Relaxed structures from a DFT study of a free-standing (100) film of 6 cation layers cut from rutile (P42/mnm) TiO2; 2×2 cell, with 3 HCl taken up on each face per 54 Å² cell

They can include metastable forms, forms that only their symmetry keeps from distorting, and reference structures, such as a clean host or a free molecule. Many lattices were held, and may come from another functional. Learned potentials proposed many of the starting structures, and made any amorphous part.

A film (6 Cl, 6 H, 48 O and 24 Ti atoms), relaxed in r2SCAN+rVV10:
84
Lattice="5.9013 0 0 0 9.1678 0 0 0 29.7" pbc="T T F"
Cl 3.4 1.252 6.981
Cl 2.864 5.988 7.2
H 0.807 6.289 7.392
O 5.824 5.989 7.695
H 4.239 2.848 7.811
H 5.236 6.776 7.776
Cl 1.3 3.324 7.882
O 1.437 8.47 8.247
O 4.364 3.67 8.353
O 4.521 8.232 8.42
Ti 2.997 9.134 8.912
Ti 2.949 4.726 9.122
Ti 5.827 4.625 9.271
Ti 0.036 9.02 9.282
O 4.455 1.059 9.931
O 1.52 1.028 10.002
O 1.445 5.497 9.951
O 4.366 5.588 9.954
O 2.925 3.287 10.587
O 5.895 3.308 10.625
O 0.026 7.806 10.639
O 2.936 7.803 10.59
Ti 4.389 2.267 11.336
Ti 1.495 2.267 11.36
Ti 1.513 6.929 11.565
Ti 4.373 6.969 11.563
O 2.961 1.404 12.317
O 5.884 1.391 12.309
O 2.957 5.973 12.336
O 5.89 5.958 12.312
O 1.476 3.685 12.917
O 4.419 3.686 12.896
O 1.476 8.278 12.894
O 4.421 8.29 12.888
Ti 0.001 0.126 13.739
Ti 5.889 4.555 13.706
Ti 2.946 0.119 13.809
Ti 2.96 4.498 13.804
O 1.472 0.972 14.623
O 4.425 0.958 14.639
O 1.473 5.545 14.63
O 4.423 5.543 14.638
O 2.956 3.247 15.214
O 5.89 3.248 15.213
O 0 7.84 15.176
O 2.944 7.849 15.177
Ti 1.464 6.868 15.941
Ti 4.43 6.916 15.995
Ti 4.448 2.336 16.176
Ti 1.446 2.366 16.158
O 0.01 1.403 16.938
O 2.936 1.392 16.937
O 2.948 5.993 16.916
O 5.899 5.996 16.919
O 1.473 3.707 17.52
O 1.468 8.26 17.504
O 4.419 8.263 17.504
O 4.424 3.672 17.559
Ti 2.944 4.729 18.338
Ti 2.88 9.15 18.345
Ti 0.012 4.754 18.38
Ti 0.009 9.044 18.436
O 4.424 1.016 19.129
O 1.479 5.608 19.191
O 4.425 5.581 19.213
O 1.481 0.96 19.269
O 2.9 3.34 19.888
O 0.039 3.35 19.898
O 2.985 7.916 19.868
O 5.885 7.884 19.863
Ti 4.424 2.303 20.343
Ti 1.475 2.387 20.745
Ti 4.366 6.869 20.813
Ti 1.556 6.953 20.801
O 2.944 5.972 21.44
O 3.076 1.518 21.513
O 5.768 1.473 21.466
O 0.022 5.912 21.471
H 3.18 0.695 22.037
H 5.664 0.652 21.993
H 0.237 5.134 22.04
Cl 1.482 8.293 22.617
Cl 1.406 3.612 22.719
Cl 4.433 8.221 22.702

A film (6 Cl, 6 H, 48 O and 24 Ti atoms), relaxed in r2SCAN+rVV10:
84
Lattice="5.9013 0 0 0 9.1678 0 0 0 29.9" pbc="T T F"
Cl 3.413 5.852 7.004
Cl 2.862 1.392 7.311
H 0.814 1.697 7.487
O 5.832 1.392 7.787
H 5.226 2.164 7.835
H 4.252 7.447 7.865
Cl 1.301 7.896 7.964
O 1.432 3.92 8.283
O 4.369 8.248 8.434
O 4.512 3.664 8.47
Ti 3.001 4.596 8.93
Ti 2.95 0.103 9.24
Ti 0.03 4.452 9.328
Ti 5.825 0.017 9.364
O 1.443 0.917 10.045
O 4.369 0.992 10.046
O 4.451 5.646 9.984
O 1.524 5.599 10.063
O 2.935 3.222 10.646
O 0.023 3.226 10.69
O 2.92 7.86 10.664
O 5.899 7.879 10.701
Ti 1.501 6.81 11.446
Ti 4.404 6.812 11.454
Ti 1.536 2.367 11.566
Ti 4.389 2.4 11.614
O 2.956 1.397 12.396
O 5.886 1.384 12.375
O 2.961 5.973 12.391
O 5.882 5.96 12.383
O 4.42 3.699 12.947
O 1.475 3.691 12.951
O 1.473 8.27 12.975
O 4.417 8.275 12.961
Ti 0.002 0.032 13.723
Ti 2.936 9.131 13.802
Ti 0.016 4.63 13.866
Ti 2.937 4.627 13.922
O 1.472 0.945 14.695
O 4.421 0.938 14.698
O 1.472 5.544 14.705
O 4.423 5.547 14.714
O 2.95 3.254 15.237
O 5.892 3.257 15.239
O 2.947 7.819 15.263
O 5.899 7.824 15.272
Ti 1.472 2.247 16.136
Ti 4.43 2.227 16.075
Ti 4.444 6.96 16.107
Ti 1.461 6.99 16.185
O 2.949 1.409 16.993
O 5.895 1.406 16.98
O 2.949 5.994 17.009
O 5.895 5.979 17.002
O 1.478 3.672 17.578
O 4.412 3.684 17.561
O 1.483 8.273 17.573
O 4.411 8.287 17.566
Ti 5.9 4.572 18.322
Ti 3.027 4.694 18.363
Ti 2.986 9.165 18.53
Ti 5.872 9.159 18.528
O 1.474 1.023 19.268
O 4.444 1.003 19.303
O 1.437 5.516 19.253
O 4.431 5.516 19.311
O 0.023 3.207 19.938
O 3.005 3.299 19.945
O 2.911 7.944 19.94
O 5.847 7.914 19.876
Ti 1.547 2.327 20.624
Ti 1.429 6.742 20.601
Ti 4.42 2.437 20.779
Ti 4.367 6.845 20.955
O 3.008 1.379 21.541
O 2.842 5.95 21.465
O 0.025 6.195 21.637
Cl 0.169 1.035 22.015
H 3.141 0.546 22.073
H 2.129 4.497 22.099
O 1.547 3.706 22.191
H 0.664 4.004 22.497
Cl 4.506 3.705 22.692
Cl 3.956 8.139 22.896

A film (6 Cl, 6 H, 48 O and 24 Ti atoms), relaxed in r2SCAN+rVV10:
84
Lattice="5.9013 0 0 0 9.1678 0 0 0 29.8" pbc="T T F"
Cl 0.021 1.442 6.992
Cl 2.953 5.91 7.096
Cl 0.016 6.021 7.198
H 1.221 2.887 7.725
H 4.194 7.655 7.658
H 4.693 2.855 7.764
O 4.323 8.458 8.201
O 1.451 3.643 8.317
O 4.461 3.633 8.325
O 1.575 8.449 8.277
Ti 2.959 4.675 8.978
Ti 0.115 9.164 8.96
Ti 0.002 4.792 9.06
Ti 2.919 9.158 9.354
O 1.435 1.086 9.919
O 4.416 1.101 9.872
O 1.516 5.601 9.894
O 4.389 5.607 9.874
O 5.882 7.842 10.471
O 2.941 3.325 10.568
O 0.001 3.353 10.592
O 2.948 7.865 10.591
Ti 4.43 2.369 11.284
Ti 1.467 2.456 11.364
Ti 4.52 6.95 11.423
Ti 1.513 6.821 11.486
O 2.952 1.404 12.238
O 0.006 5.982 12.247
O 5.89 1.423 12.253
O 2.957 5.982 12.257
O 1.466 8.279 12.804
O 4.437 8.277 12.809
O 1.475 3.707 12.857
O 4.425 3.715 12.857
Ti 0.019 0.128 13.622
Ti 2.936 0.107 13.613
Ti 5.893 4.541 13.792
Ti 2.968 4.564 13.762
O 1.482 0.95 14.548
O 4.421 0.949 14.553
O 1.472 5.556 14.589
O 4.429 5.554 14.592
O 0.002 3.24 15.139
O 2.949 3.237 15.133
O 0 7.848 15.128
O 2.951 7.836 15.114
Ti 4.428 6.984 15.931
Ti 4.422 2.218 16.016
Ti 1.471 6.96 15.963
Ti 1.484 2.297 16.089
O 5.899 1.385 16.847
O 2.957 1.388 16.867
O 2.953 5.992 16.876
O 5.898 5.982 16.872
O 1.484 3.662 17.449
O 4.417 3.678 17.425
O 4.413 8.265 17.442
O 1.491 8.253 17.453
Ti 3 4.693 18.209
Ti 5.855 4.656 18.207
Ti 2.969 9.107 18.41
Ti 5.881 9.109 18.397
O 1.477 0.999 19.132
O 1.448 5.507 19.131
O 4.451 0.979 19.168
O 4.438 5.505 19.174
O 0.03 3.197 19.797
O 3.005 3.283 19.791
O 2.921 7.925 19.844
O 5.85 7.886 19.768
Ti 1.546 2.32 20.477
Ti 1.438 6.722 20.495
Ti 4.425 2.404 20.605
Ti 4.375 6.855 20.883
O 3.007 1.367 21.398
O 2.856 5.937 21.355
O 0.038 6.179 21.534
Cl 0.173 1.016 21.869
H 3.124 0.561 21.959
H 2.144 4.458 21.998
O 1.545 3.68 22.057
H 0.66 3.981 22.357
Cl 4.511 3.678 22.537
Cl 3.975 8.124 22.808

A film (6 Cl, 6 H, 48 O and 24 Ti atoms), relaxed in r2SCAN+rVV10:
84
Lattice="5.9013 0 0 0 9.1678 0 0 0 29.9" pbc="T T F"
Cl 2.531 1.639 6.989
Cl 2.934 5.877 7.299
H 0.829 6.161 7.423
H 5.117 6.265 7.468
H 4.393 3.421 7.57
O 5.896 5.734 7.705
Cl 4.701 8.608 7.697
O 4.424 3.596 8.519
O 1.52 8.475 8.543
O 1.437 3.696 8.61
Ti 2.787 0.464 8.87
Ti 2.844 4.571 9.296
Ti 0.033 4.519 9.403
Ti 0.089 0.042 9.596
O 4.398 1.02 10.044
O 1.474 1.203 10.059
O 4.418 5.6 10.148
O 1.463 5.616 10.165
O 2.966 3.291 10.794
O 5.868 3.299 10.835
O 2.961 7.813 10.801
O 0.003 7.878 10.785
Ti 4.373 6.843 11.533
Ti 4.373 2.296 11.588
Ti 1.574 6.911 11.62
Ti 1.452 2.353 11.77
O 0.001 1.347 12.436
O 2.936 1.377 12.474
O 0.004 5.975 12.504
O 2.952 5.96 12.505
O 1.474 3.685 13.087
O 4.416 3.675 13.089
O 1.474 8.261 13.066
O 4.421 8.266 13.078
Ti 5.894 4.718 13.879
Ti 5.883 9.086 13.941
Ti 2.993 4.599 13.983
Ti 2.94 9.137 13.967
O 1.476 0.955 14.794
O 4.423 0.953 14.791
O 1.474 5.525 14.825
O 4.422 5.534 14.815
O 2.952 3.238 15.372
O 5.895 3.23 15.374
O 0.003 7.823 15.373
O 2.941 7.827 15.376
Ti 4.446 2.279 16.147
Ti 1.451 2.321 16.187
Ti 1.485 6.856 16.299
Ti 4.412 6.906 16.324
O 2.95 1.38 17.092
O 5.898 1.377 17.089
O 2.959 5.969 17.108
O 5.887 5.958 17.114
O 1.47 3.653 17.681
O 4.419 3.654 17.68
O 1.472 8.226 17.729
O 4.426 8.256 17.691
Ti 2.955 0.135 18.514
Ti 5.899 0.083 18.528
Ti 2.944 4.429 18.601
Ti 5.814 4.554 18.556
O 1.473 5.572 19.308
O 1.473 0.963 19.385
O 4.429 0.987 19.362
O 4.436 5.518 19.448
O 0.035 3.299 20.032
O 2.933 3.269 20.027
O 2.994 7.901 20.085
O 5.851 7.894 20.069
Ti 1.476 6.861 20.524
Ti 4.417 6.951 20.942
Ti 1.418 2.244 20.975
Ti 4.504 2.316 20.954
O 2.969 1.29 21.643
O 5.896 1.351 21.605
O 2.82 6.023 21.649
O 0.127 6.077 21.694
H 3.18 0.525 22.226
H 2.714 5.195 22.167
H 0.232 5.252 22.216
Cl 4.432 3.669 22.77
Cl 1.482 3.602 22.865
Cl 4.361 8.169 22.911

A film (6 Cl, 6 H, 48 O and 24 Ti atoms), relaxed in r2SCAN+rVV10:
84
Lattice="5.9013 0 0 0 9.1678 0 0 0 29.8" pbc="T T F"
Cl 2.989 1.091 6.981
H 0.754 1.286 7.038
Cl 5.511 6.031 7.058
H 5.043 1.409 7.19
O 5.9 1.294 7.654
Cl 1.667 3.847 7.679
H 4.666 7.485 7.854
O 4.391 3.718 8.492
O 4.472 8.247 8.474
O 1.43 8.278 8.477
Ti 5.744 4.702 9.013
Ti 2.882 9.144 9.097
Ti 0.075 0.016 9.292
Ti 3.024 4.562 9.455
O 4.397 1.045 10.019
O 1.537 1.057 10.022
O 1.474 5.619 9.963
O 4.436 5.691 9.975
O 0.055 3.295 10.595
O 2.941 3.315 10.715
O 0.008 7.908 10.728
O 2.953 7.872 10.672
Ti 1.473 6.84 11.422
Ti 4.404 2.185 11.491
Ti 1.358 2.38 11.501
Ti 4.401 7.026 11.573
O 0.006 5.982 12.347
O 2.951 5.977 12.338
O 2.969 1.392 12.385
O 5.893 1.4 12.359
O 1.478 3.698 12.95
O 4.434 3.714 12.936
O 1.48 8.281 12.966
O 4.426 8.274 12.971
Ti 2.896 0.045 13.812
Ti 2.984 4.591 13.766
Ti 5.9 4.684 13.799
Ti 0.039 9.119 13.895
O 1.473 0.966 14.682
O 4.434 0.966 14.687
O 1.477 5.553 14.686
O 4.428 5.556 14.674
O 0 3.259 15.243
O 2.957 3.256 15.236
O 0.005 7.844 15.259
O 2.951 7.844 15.263
Ti 4.431 2.284 16.012
Ti 1.469 2.411 16.133
Ti 1.496 6.842 16.169
Ti 4.386 6.921 16.151
O 0.007 1.408 16.967
O 2.951 1.41 16.966
O 2.963 5.98 16.983
O 5.894 5.97 16.99
O 1.478 3.683 17.555
O 4.423 3.682 17.564
O 1.474 8.24 17.608
O 4.432 8.272 17.566
Ti 0.005 0.087 18.366
Ti 2.967 0.149 18.406
Ti 5.814 4.599 18.419
Ti 2.979 4.476 18.512
O 4.433 1.007 19.233
O 1.48 5.599 19.192
O 1.481 0.98 19.258
O 4.433 5.541 19.324
O 0.04 3.319 19.902
O 2.937 3.291 19.901
O 3.002 7.928 19.973
O 5.852 7.92 19.96
Ti 1.479 6.888 20.404
Ti 1.417 2.263 20.833
Ti 4.514 2.329 20.822
Ti 4.427 7.008 20.86
O 2.971 1.313 21.514
O 0 1.369 21.48
O 2.828 6.061 21.539
O 0.127 6.097 21.574
H 3.163 0.581 22.138
H 2.72 5.229 22.051
H 0.235 5.264 22.084
Cl 4.434 3.689 22.636
Cl 1.485 3.629 22.726
Cl 4.381 8.203 22.819

A film (6 Cl, 6 H, 48 O and 24 Ti atoms), relaxed in r2SCAN+rVV10:
84
Lattice="5.9013 0 0 0 9.1678 0 0 0 29.9" pbc="T T F"
Cl 5.495 6.201 6.99
Cl 5.882 1.293 7.235
H 2.132 1.631 7.401
H 3.75 1.635 7.388
H 1.432 7.899 7.574
O 2.943 1.163 7.668
Cl 1.751 4.001 7.662
O 4.47 3.847 8.509
O 1.476 8.199 8.491
O 4.39 8.287 8.571
Ti 5.738 4.997 8.859
Ti 5.792 0.018 9.238
Ti 2.991 9.13 9.365
Ti 3.05 4.581 9.554
O 1.455 5.596 10.004
O 4.428 5.755 10.021
O 1.464 1.006 10.115
O 4.416 1.035 10.126
O 0.01 3.222 10.773
O 2.951 3.28 10.755
O 0.008 7.866 10.755
O 2.925 7.877 10.796
Ti 1.402 2.256 11.519
Ti 1.427 6.866 11.487
Ti 4.52 2.324 11.655
Ti 4.418 6.961 11.712
O 2.952 5.931 12.39
O 5.895 5.961 12.425
O 0.001 1.365 12.48
O 2.961 1.367 12.476
O 1.477 3.686 13.04
O 4.422 3.683 13.037
O 1.469 8.242 13.054
O 4.428 8.245 13.059
Ti 2.905 0.073 13.838
Ti 2.9 4.574 13.836
Ti 5.891 4.654 13.947
Ti 0.05 9.105 13.998
O 1.475 0.937 14.777
O 4.427 0.94 14.78
O 1.473 5.535 14.764
O 4.433 5.546 14.76
O 2.952 3.234 15.328
O 5.897 3.239 15.33
O 0.004 7.825 15.36
O 2.944 7.815 15.362
Ti 4.418 2.269 16.098
Ti 1.475 2.374 16.244
Ti 4.368 6.9 16.205
Ti 1.502 6.866 16.296
O 0.002 1.386 17.056
O 2.947 1.389 17.059
O 5.897 5.944 17.082
O 2.958 5.956 17.075
O 1.474 3.658 17.646
O 4.419 3.66 17.653
O 1.473 8.217 17.707
O 4.429 8.257 17.663
Ti 2.965 0.129 18.52
Ti 5.88 0.07 18.457
Ti 5.811 4.597 18.487
Ti 2.981 4.462 18.603
O 1.477 0.962 19.35
O 4.43 0.992 19.327
O 1.478 5.58 19.285
O 4.428 5.524 19.412
O 0.034 3.305 19.997
O 2.936 3.277 19.994
O 2.998 7.912 20.066
O 5.848 7.903 20.054
Ti 1.474 6.87 20.495
Ti 1.407 2.249 20.915
Ti 4.512 2.332 20.926
Ti 4.426 6.986 20.957
O 2.969 1.304 21.604
O 5.896 1.358 21.575
O 2.823 6.046 21.632
O 0.123 6.075 21.663
H 2.706 5.213 22.144
H 3.155 0.577 22.233
H 0.239 5.241 22.171
Cl 4.432 3.675 22.745
Cl 1.482 3.621 22.814
Cl 4.382 8.185 22.91
